Relaxed structures: AgIn3

In AgIn3, one In atom in 18 (10-fold site) was replaced by Mg or Sn. All runs used one cell of 24 atoms, in which the atoms and the lattice relaxed.

AgIn3 (Pm-3m), relaxed in MS0 (VASP):
{"group": "Pm-3m", "cell": {"a": 6.663}, "sites": [["Ag", "3c", 0, 0.5, 0.5], ["In", "1a", 0, 0, 0], ["In", "8g", 0.2578, 0.2578, 0.2578]]}

Mg substituting for In (10-fold site) in AgIn3 (Pm-3m), 1 in 18, relaxed in r2SCAN (VASP):
{"group": "R3m", "cell": {"a": 9.472, "c": 23.276}, "sites": [["Ag", "9b", 0.1676, 0.3352, 0.3332], ["Ag", "9b", 0.168, 0.3361, 0.8331], ["In", "3a", 0, 0, 0.3712], ["In", "3a", 0, 0, 0.5008], ["In", "3a", 0, 0, 0.6297], ["In", "3a", 0, 0, 0.8714], ["In", "3a", 0, 0, 0.9997], ["In", "9b", 0.0069, 0.5035, 0.3775], ["In", "9b", 0.015, 0.5075, 0.8756], ["In", "9b", 0.1725, 0.3449, 0.457], ["In", "9b", 0.1728, 0.3456, 0.9565], ["Mg", "3a", 0, 0, 0.1284]]}

Mg substituting for In (10-fold site) in AgIn3 (Pm-3m), 1 in 18, relaxed in PBEsol (VASP):
{"group": "R3m", "cell": {"a": 9.396, "c": 23.103}, "sites": [["Ag", "9b", 0.1676, 0.3352, 0.8332], ["Ag", "9b", 0.1676, 0.3352, 0.3332], ["In", "3a", 0, 0, 0.3711], ["In", "3a", 0, 0, 0.5004], ["In", "3a", 0, 0, 0.6292], ["In", "3a", 0, 0, 0.8715], ["In", "3a", 0, 0, 0.9998], ["In", "9b", 0.0074, 0.5037, 0.3775], ["In", "9b", 0.0143, 0.5071, 0.8757], ["In", "9b", 0.1723, 0.3446, 0.4569], ["In", "9b", 0.1727, 0.3454, 0.9567], ["Mg", "3a", 0, 0, 0.1286]]}

Mg substituting for In (10-fold site) in AgIn3 (Pm-3m), 1 in 18, relaxed in MS0 (VASP):
{"group": "R3m", "cell": {"a": 9.402, "c": 23.088}, "sites": [["Ag", "9b", 0.1669, 0.3337, 0.3334], ["Ag", "9b", 0.1676, 0.3351, 0.8326], ["In", "3a", 0, 0, 0.3726], ["In", "3a", 0, 0, 0.5032], ["In", "3a", 0, 0, 0.6317], ["In", "3a", 0, 0, 0.8706], ["In", "3a", 0, 0, 0.9983], ["In", "9b", 0.0066, 0.5033, 0.3771], ["In", "9b", 0.0168, 0.5084, 0.8755], ["In", "9b", 0.1711, 0.3423, 0.4573], ["In", "9b", 0.1731, 0.3462, 0.956], ["Mg", "3a", 0, 0, 0.1279]]}

Sn substituting for In (10-fold site) in AgIn3 (Pm-3m), 1 in 18, relaxed in r2SCAN (VASP):
{"group": "R3m", "cell": {"a": 9.455, "c": 23.642}, "sites": [["Ag", "9b", 0.0006, 0.5003, 0.0001], ["Ag", "9b", 0.1667, 0.3334, 0.8334], ["In", "3a", 0, 0, 0], ["In", "3a", 0, 0, 0.3716], ["In", "3a", 0, 0, 0.4993], ["In", "3a", 0, 0, 0.6277], ["In", "3a", 0, 0, 0.8717], ["In", "9b", 0.009, 0.5045, 0.8783], ["In", "9b", 0.0133, 0.5066, 0.3772], ["In", "9b", 0.1721, 0.3442, 0.9557], ["In", "9b", 0.1724, 0.3448, 0.4558], ["Sn", "3a", 0, 0, 0.1281]]}

Sn substituting for In (10-fold site) in AgIn3 (Pm-3m), 1 in 18, relaxed in PBEsol (VASP):
{"group": "R3m", "cell": {"a": 9.375, "c": 23.464}, "sites": [["Ag", "9b", 0.0004, 0.5002, 0.0002], ["Ag", "9b", 0.1669, 0.3337, 0.8334], ["In", "3a", 0, 0, 0.3717], ["In", "3a", 0, 0, 0.4994], ["In", "3a", 0, 0, 0.6278], ["In", "3a", 0, 0, 0.8715], ["In", "3a", 0, 0, 0.9996], ["In", "9b", 0.0088, 0.5044, 0.8783], ["In", "9b", 0.0129, 0.5064, 0.3772], ["In", "9b", 0.1723, 0.3447, 0.9557], ["In", "9b", 0.1725, 0.345, 0.4558], ["Sn", "3a", 0, 0, 0.128]]}

Sn substituting for In (10-fold site) in AgIn3 (Pm-3m), 1 in 18, relaxed in MS0 (VASP):
{"group": "R3m", "cell": {"a": 9.377, "c": 23.448}, "sites": [["Ag", "9b", 0.0002, 0.5001, 0.5001], ["Ag", "9b", 0.0003, 0.5001, 0.9997], ["In", "3a", 0, 0, 0.0014], ["In", "3a", 0, 0, 0.3714], ["In", "3a", 0, 0, 0.4985], ["In", "3a", 0, 0, 0.6276], ["In", "3a", 0, 0, 0.8723], ["In", "9b", 0.0074, 0.5037, 0.8782], ["In", "9b", 0.0128, 0.5064, 0.3777], ["In", "9b", 0.1717, 0.3434, 0.9554], ["In", "9b", 0.1726, 0.3451, 0.4551], ["Sn", "3a", 0, 0, 0.1299]]}
